Relaxed point defects in ScHf4N4 (I4/m)

Each is one defect in a periodic cell, named by the atoms that it adds and removes. Nearby atoms may have rearranged, and its site needn't be the most stable one. Unless it was free, the lattice is the bulk crystal's, which may come from another functional.

Rh in place of one Sc atom (Hf32N32RhSc7), relaxed in r2SCAN:
72
Lattice="-7.1838 7.1838 0 7.1838 0 8.9952 14.3677 14.3677 17.9904" pbc="T T T"
N -1.441 4.321 2.227
Hf -4.952 7.988 2.25
Hf 1.372 2.807 4.484
N 0.716 5.011 4.481
N -2.171 6.473 4.481
Hf -2.791 8.546 4.481
Sc 3.595 3.594 6.717
Hf 0.805 4.962 6.738
Hf 2.227 7.987 6.738
Hf -0.798 9.41 6.737
N -1.426 11.485 6.733
N 4.334 1.396 6.753
N 2.856 5.792 6.753
N 6.394 2.275 8.947
N 2.276 7.979 8.947
Hf 5.797 4.438 8.98
Hf 2.758 5.883 8.993
N 4.993 6.496 8.983
Hf 4.44 8.576 8.979
Hf 1.306 9.941 8.993
N 0.693 12.175 8.983
N 8.599 2.889 11.235
Hf 7.956 4.97 11.226
Hf 4.972 6.417 11.226
N 4.322 8.631 11.223
Hf 6.419 9.401 11.226
Sc 3.596 10.778 11.249
N 5.776 11.483 11.235
N 2.869 12.925 11.223
Hf 2.219 15.138 11.226
Hf 9.982 5.825 13.476
Sc 7.187 7.186 13.482
N 9.362 7.898 13.476
N 6.475 9.36 13.476
Hf 8.548 9.98 13.477
Hf 5.819 11.565 13.479
N 7.894 12.201 13.479
N 5.019 13.663 13.479
Hf 4.382 15.738 13.479
Hf 12.139 6.408 15.726
N 11.486 8.615 15.728
N 8.581 10.039 15.748
Sc 10.779 10.778 15.713
Hf 7.965 12.137 15.726
N 10.072 12.94 15.728
Hf 9.419 15.147 15.726
Hf 6.41 16.602 15.726
N 5.794 18.7 15.749
N 12.098 13.576 17.943
N 7.98 19.28 17.942
N 13.681 9.38 17.978
Hf 13.069 11.616 17.989
Hf 9.935 12.98 17.975
Sc 7.187 14.37 17.966
N 9.382 15.059 17.978
Hf 11.617 15.672 17.989
Hf 8.577 17.117 17.975
Rh 14.371 14.369 19.079
N 15.816 10.051 20.218
Hf 15.173 12.141 20.241
Hf 12.143 13.568 20.241
N 11.484 15.781 20.23
Hf 13.57 16.598 20.241
Sc 10.779 17.961 20.244
N 10.074 20.142 20.23
Sc 14.371 14.37 22.443
Hf 17.176 13.001 22.474
N 16.54 15.077 22.474
N 13.664 16.538 22.474
Hf 13.011 18.759 22.472
Hf 19.331 13.568 24.728
N 15.801 17.254 24.723

Rh in place of one Hf atom (Hf31N32RhSc8), relaxed in r2SCAN:
72
Lattice="-7.1838 7.1838 0 7.1838 0 8.9952 14.3677 14.3677 17.9904" pbc="T T T"
N -1.411 4.287 2.234
Hf -4.974 8.011 2.193
Hf 1.341 2.79 4.54
N 0.71 5.004 4.485
N -2.185 6.461 4.488
Sc -0.012 7.172 4.499
Hf -2.817 8.527 4.51
Sc 3.578 3.578 6.742
N 4.301 1.42 6.755
Hf 0.772 4.951 6.761
N 2.858 5.77 6.763
Hf 2.21 8.011 6.802
Hf -0.781 9.403 6.804
N -1.411 11.47 6.761
N 6.356 2.153 8.995
Hf 5.861 4.343 8.995
Hf 2.809 5.738 8.995
N 5.005 6.434 8.995
Sc 0.006 7.234 8.995
N 2.18 7.787 8.995
Hf 4.371 8.544 8.995
Rh 2.586 10.43 8.995
N 0.665 12.299 8.995
Hf 7.983 4.895 11.201
Hf 4.942 6.364 11.235
Hf 6.369 9.409 11.248
N 5.735 11.488 11.246
Hf 2.214 15.174 11.244
N 8.567 2.855 11.338
N 4.299 8.583 11.263
Sc 3.581 10.773 11.295
N 2.854 12.966 11.263
Hf 9.961 5.827 13.512
N 9.338 7.898 13.512
N 6.459 9.346 13.5
Hf 8.525 9.974 13.45
Hf 5.817 11.557 13.508
N 7.894 12.188 13.506
N 4.999 13.645 13.502
Sc 7.172 14.356 13.492
Hf 4.367 15.71 13.48
N 8.567 10.039 15.648
N 11.482 8.583 15.723
Sc 10.765 10.773 15.691
N 10.037 12.966 15.722
Hf 9.397 15.174 15.742
Hf 6.369 16.592 15.738
N 5.735 18.672 15.739
Hf 12.126 6.364 15.751
Hf 7.983 12.079 15.784
Sc 14.339 7.215 17.99
N 13.618 9.368 17.99
Hf 12.943 11.553 17.99
Hf 9.979 13.002 17.99
N 12.168 13.653 17.99
N 9.289 15.077 17.99
Hf 11.501 15.724 17.99
Hf 8.526 17.183 17.99
N 7.861 19.405 17.99
N 15.759 10.06 20.222
Hf 15.14 12.135 20.224
Hf 12.122 13.58 20.239
N 11.485 15.788 20.231
Hf 13.587 16.586 20.182
Sc 10.762 17.946 20.244
N 10.042 20.138 20.222
Hf 17.145 13.01 22.469
N 16.522 15.082 22.469
N 13.643 16.53 22.481
Hf 13 18.741 22.473
Hf 19.306 13.58 24.737
N 15.759 17.244 24.754

Rh in place of one N atom (Hf32N31RhSc8), relaxed in r2SCAN:
72
Lattice="-7.1838 7.1838 0 7.1838 0 8.9952 14.3677 14.3677 17.9904" pbc="T T T"
N -1.451 4.288 2.3
Hf -4.944 7.961 2.256
Hf 1.37 2.779 4.518
N -2.163 6.476 4.493
Sc 0.004 7.187 4.505
Hf -2.805 8.549 4.488
N 0.727 4.999 4.576
N 4.314 1.41 6.729
Sc 3.59 3.58 6.713
N 2.879 5.766 6.743
Hf 2.24 7.961 6.742
Hf -0.784 9.414 6.747
N -1.45 11.472 6.698
Hf 0.792 4.946 6.762
N 6.467 2.122 8.996
Hf 5.561 4.268 8.996
Hf 2.795 5.821 8.997
N 4.962 6.485 8.996
N 2.166 7.865 8.997
Hf 4.351 8.568 8.996
Hf 1.372 9.868 8.996
Rh 0.669 12.32 8.997
Hf 4.986 6.373 11.227
N 4.315 8.604 11.249
Hf 6.396 9.42 11.244
Sc 3.583 10.789 11.225
N 5.771 11.501 11.24
Hf 2.232 15.151 11.239
N 8.606 2.854 11.28
N 2.899 12.961 11.274
Hf 8 4.947 11.422
N 7.911 12.183 13.417
Hf 10.018 5.826 13.511
N 9.369 7.891 13.5
N 6.466 9.347 13.484
Hf 8.554 9.963 13.475
Hf 5.818 11.56 13.476
N 5.021 13.66 13.5
Hf 4.378 15.733 13.505
Hf 7.999 12.131 15.566
N 11.499 8.604 15.739
N 8.606 10.038 15.709
N 10.083 12.961 15.714
Hf 9.416 15.151 15.749
Hf 6.396 16.604 15.744
N 5.77 18.685 15.748
Hf 12.17 6.373 15.761
Sc 10.767 10.789 15.764
Sc 14.304 7.392 17.991
N 13.622 9.433 17.992
Hf 13.008 11.57 17.992
Hf 10.169 13.067 17.992
N 12.261 13.691 17.992
Sc 14.369 14.349 17.992
N 9.405 15.132 17.992
Hf 11.579 15.75 17.992
Hf 8.576 17.204 17.992
N 7.908 19.389 17.992
N 15.794 10.067 20.233
Hf 15.16 12.129 20.227
Hf 13.584 16.597 20.241
N 10.063 20.133 20.245
Hf 12.165 13.587 20.254
N 11.498 15.778 20.259
Sc 10.774 17.948 20.275
Hf 17.202 13.01 22.472
Sc 14.371 14.371 22.484
N 16.553 15.075 22.483
N 13.65 16.531 22.5
Hf 13.002 18.744 22.507
Hf 19.349 13.587 24.724
N 15.794 17.251 24.746

Fe in place of one Sc atom (FeHf32N32Sc7, net moment 2.7 μB), relaxed in r2SCAN:
72
Lattice="-7.1838 7.1838 0 7.1838 0 8.9952 14.3677 14.3677 17.9904" pbc="T T T"
N -1.421 4.296 2.245
Hf -4.98 7.967 2.227
Hf 1.366 2.802 4.496
N 0.718 5.013 4.491
N -2.169 6.471 4.491
Hf -2.799 8.546 4.49
Sc 3.595 3.594 6.735
N -1.42 11.479 6.744
N 4.333 1.406 6.755
Hf 0.791 4.97 6.76
N 2.858 5.782 6.755
Hf 2.219 7.973 6.76
Hf -0.784 9.401 6.76
N 6.451 2.195 8.982
Hf 5.814 4.404 8.996
Hf 2.786 5.843 8.997
N 5.007 6.477 8.992
N 2.197 7.922 8.982
Hf 4.405 8.559 8.996
Hf 1.346 9.969 8.997
N 0.712 12.19 8.992
N 8.6 2.869 11.239
Hf 7.972 4.956 11.234
Hf 4.958 6.4 11.234
N 4.298 8.61 11.24
Hf 6.402 9.416 11.234
Sc 3.595 10.778 11.25
N 5.775 11.503 11.239
N 2.893 12.945 11.24
Hf 2.233 15.155 11.234
Hf 9.99 5.826 13.485
Sc 7.187 7.186 13.472
N 9.36 7.9 13.486
N 6.473 9.359 13.486
Hf 8.547 9.988 13.485
Hf 5.825 11.569 13.491
N 7.9 12.197 13.491
N 5.015 13.657 13.491
Sc 7.187 14.37 13.51
Hf 4.387 15.732 13.491
Hf 12.14 6.398 15.744
N 11.481 8.61 15.739
N 8.591 10.041 15.75
Sc 10.779 10.778 15.73
Hf 7.975 12.138 15.744
N 10.078 12.946 15.739
Hf 9.419 15.158 15.744
Hf 6.399 16.601 15.744
N 5.783 18.699 15.75
N 13.662 9.366 17.988
Hf 13.028 11.586 17.992
Hf 9.969 12.996 17.991
N 12.179 13.634 17.977
Sc 7.187 14.37 17.984
N 9.367 15.078 17.987
Hf 11.588 15.713 17.992
Hf 8.561 17.151 17.991
N 7.923 19.36 17.977
Fe 14.372 14.37 18.312
N 15.796 10.075 20.235
Hf 15.153 12.169 20.217
Hf 12.171 13.588 20.217
N 11.504 15.782 20.234
Hf 13.59 16.57 20.217
Sc 10.779 17.961 20.245
N 10.054 20.141 20.234
Hf 17.172 13.007 22.486
N 16.544 15.082 22.486
N 13.659 16.542 22.486
Hf 13.011 18.751 22.48
N 15.795 17.26 24.734
Hf 19.34 13.582 24.751

Fe in place of one Hf atom (FeHf31N32Sc8, net moment 2.9 μB), relaxed in r2SCAN:
72
Lattice="-7.1838 7.1838 0 7.1838 0 8.9952 14.3677 14.3677 17.9904" pbc="T T T"
N -1.414 4.295 2.237
Hf -4.963 7.998 2.222
Hf 1.355 2.795 4.523
N 0.714 5.006 4.49
N -2.179 6.467 4.495
Sc -0.008 7.179 4.497
Hf -2.809 8.541 4.504
Sc 3.589 3.588 6.747
N 4.311 1.418 6.756
Hf 0.786 4.956 6.753
N 2.87 5.774 6.757
Hf 2.221 7.998 6.773
Hf -0.781 9.409 6.792
N -1.414 11.479 6.759
N 6.403 2.17 8.995
Hf 5.858 4.353 8.995
Hf 2.812 5.795 8.995
N 5.011 6.466 8.995
Sc 0.012 7.237 8.995
N 2.18 7.88 8.995
Hf 4.355 8.566 8.995
Fe 1.865 10.161 8.995
N 0.709 12.226 8.995
Hf 7.976 4.919 11.22
Hf 4.953 6.386 11.234
N 4.295 8.603 11.248
Hf 6.376 9.417 11.243
Sc 3.564 10.767 11.233
N 5.75 11.491 11.246
N 2.866 12.946 11.247
Hf 2.227 15.16 11.244
N 8.59 2.868 11.266
Hf 9.975 5.82 13.5
N 9.346 7.898 13.504
N 6.471 9.351 13.502
Hf 8.539 9.979 13.468
Hf 5.821 11.558 13.501
N 7.898 12.19 13.501
N 5.005 13.65 13.496
Sc 7.176 14.362 13.494
Hf 4.375 15.724 13.486
N 11.479 8.603 15.738
N 8.59 10.052 15.72
N 10.05 12.946 15.738
Hf 9.411 15.16 15.742
Hf 6.376 16.601 15.742
N 5.75 18.674 15.74
Hf 12.137 6.386 15.752
Sc 10.748 10.767 15.753
Hf 7.976 12.103 15.765
Sc 14.353 7.206 17.99
N 13.644 9.363 17.99
Hf 13 11.568 17.99
Hf 9.97 12.973 17.99
N 12.188 13.653 17.99
N 9.321 15.062 17.99
Hf 11.523 15.709 17.99
Hf 8.545 17.174 17.99
N 7.893 19.399 17.99
N 15.775 10.06 20.232
Hf 15.154 12.14 20.233
Hf 12.132 13.571 20.234
N 11.495 15.785 20.23
Hf 13.587 16.593 20.194
Sc 10.773 17.956 20.239
N 10.054 20.142 20.229
Hf 17.159 13.004 22.481
N 16.53 15.082 22.477
N 13.655 16.535 22.479
Hf 13.005 18.742 22.48
Hf 19.315 13.571 24.742
N 15.775 17.244 24.744

Fe in place of one N atom (FeHf32N31Sc8), relaxed in r2SCAN:
72
Lattice="-7.1838 7.1838 0 7.1838 0 8.9952 14.3677 14.3677 17.9904" pbc="T T T"
Hf -4.947 7.959 2.246
N -1.465 4.285 2.3
Hf 1.365 2.787 4.509
N 0.721 4.997 4.547
N -2.172 6.466 4.496
Sc 0 7.181 4.508
Hf -2.804 8.541 4.489
N 4.303 1.42 6.739
Sc 3.582 3.582 6.715
N 2.885 5.761 6.746
Hf 2.237 7.959 6.749
Hf -0.789 9.408 6.739
N -1.465 11.469 6.695
Hf 0.791 4.942 6.766
N 6.454 2.121 8.995
Hf 5.71 4.326 8.995
Hf 2.787 5.803 8.995
N 4.947 6.475 8.995
Sc 0.012 7.173 8.995
N 2.167 7.877 8.995
Hf 4.356 8.554 8.995
Hf 1.35 9.954 8.995
Fe 0.719 12.292 8.995
Hf 4.979 6.379 11.233
N 4.307 8.602 11.247
Hf 6.392 9.413 11.241
Sc 3.577 10.789 11.219
N 5.762 11.498 11.242
Hf 2.23 15.151 11.242
N 8.608 2.842 11.284
Hf 7.979 4.957 11.321
N 2.909 12.965 11.285
N 7.905 12.181 13.444
Hf 9.997 5.824 13.504
N 9.361 7.893 13.501
N 6.465 9.349 13.484
Hf 8.548 9.971 13.482
Hf 5.82 11.562 13.481
N 5.012 13.65 13.495
Hf 4.38 15.725 13.501
N 11.491 8.602 15.739
N 8.608 10.026 15.701
Hf 7.979 12.141 15.665
N 10.093 12.965 15.701
Hf 9.413 15.151 15.743
Hf 6.392 16.597 15.745
N 5.762 18.682 15.743
Hf 12.163 6.379 15.753
Sc 10.761 10.789 15.767
Sc 14.335 7.282 17.99
N 13.625 9.4 17.99
Hf 13.001 11.568 17.99
Hf 10.09 13.058 17.99
N 12.237 13.688 17.99
N 9.41 15.157 17.99
Hf 11.586 15.746 17.99
Hf 8.554 17.19 17.99
N 7.893 19.39 17.99
N 15.782 10.057 20.232
Hf 15.159 12.126 20.22
Hf 12.158 13.583 20.249
N 11.487 15.787 20.247
Hf 13.578 16.591 20.247
N 10.069 20.128 20.24
Sc 10.766 17.95 20.271
Hf 17.181 13.008 22.477
Sc 14.368 14.365 22.478
N 16.545 15.077 22.48
N 13.649 16.533 22.496
Hf 13.004 18.745 22.5
Hf 19.342 13.583 24.728
N 15.782 17.241 24.744
